Trigonal FrBiF6 from first principles

The starting structure is a guess, made by putting other elements into another crystal's structure, with its cell estimated from like compounds, by learned potentials and a fit to DFT's volumes.

Our DFT code relaxed the cell in r2SCAN, with our DFT code's soft PAW datasets, plane waves to 500 eV, Gaussian smearing of 0.02 eV. A copy was also relaxed with the hybrid HSE06 (our DFT code) and PBEsol (our DFT code).

Computing times, on virtual CPUs of a shared AMD EPYC server
Method | k-points | One run
r2SCAN (our DFT code) | 5×5×5 | 30 s on 1 CPU
PBEsol (our DFT code) | 5×5×5 | 18 s on 1 CPU
r2SCAN+SOC (our DFT code) | 5×5×5 | 52 s on 1 CPU
r2SCANh+SOC (our DFT code) | 3×3×3 | 3.7 min on 2 CPUs
HSE06 (our DFT code) | 3×3×3 | 38 s on 1 CPU
One run is the wall time to compute the 8-atom cell from scratch, at fixed geometry with those k-points, plus any analysis of its bands, orbitals and charges, which differs between methods. Semilocal runs correct the energies, forces and stresses of r2SCANh+SOC (our DFT code) and HSE06 (our DFT code) for a coarse k-mesh, and a single run's time leaves them out.

Spin-orbit coupling is left out of the properties listed below, though the crystal holds Bi. The HSE06 k-mesh is coarse, which can put its gap about 0.05 eV off.

The crystal is trigonal (R-3). Its primitive cell in extended XYZ format, in Å:
8
Lattice="4.0398 2.3324 2.7822 -4.0398 2.3324 2.7822 0 -4.6648 2.7822" pbc="T T T"
F -0.504 1.538 5.358
F 0.504 -1.538 2.988
F -1.08 -1.206 5.358
F 1.08 1.206 2.988
F 1.584 -0.332 5.358
F -1.584 0.332 2.988
Bi 0 0 4.173
Fr 0 0 0

Property | Method and value
Band gap (eV) | r2SCAN gives 3.91, HSE06 gives 5.55, PBEsol gives 3.19
Formation energy (eV/atom) | r2SCAN gives −2.394, HSE06 gives −2.260, PBEsol gives −2.216
Volume per atom (Å³) | r2SCAN gives 19.66, HSE06 gives 21.61, PBEsol gives 20.20
Mean static permittivity | r2SCAN gives 5.2, PBEsol gives 6.0
Bulk modulus (GPa) | PBEsol gives 9

In r2SCAN the gap is indirect; the valence edge is mainly F p; the conduction edge is mainly F p and Bi s. In VASP, PBEsol gives a volume per atom of 19.70 Å³ (while in our DFT code it gives 20.20 Å³).

At 0 K, r2SCAN finds no imaginary vibration at the zone centre, though the machine-learned potential PET-MAD-S 1.6 finds it unstable against strain.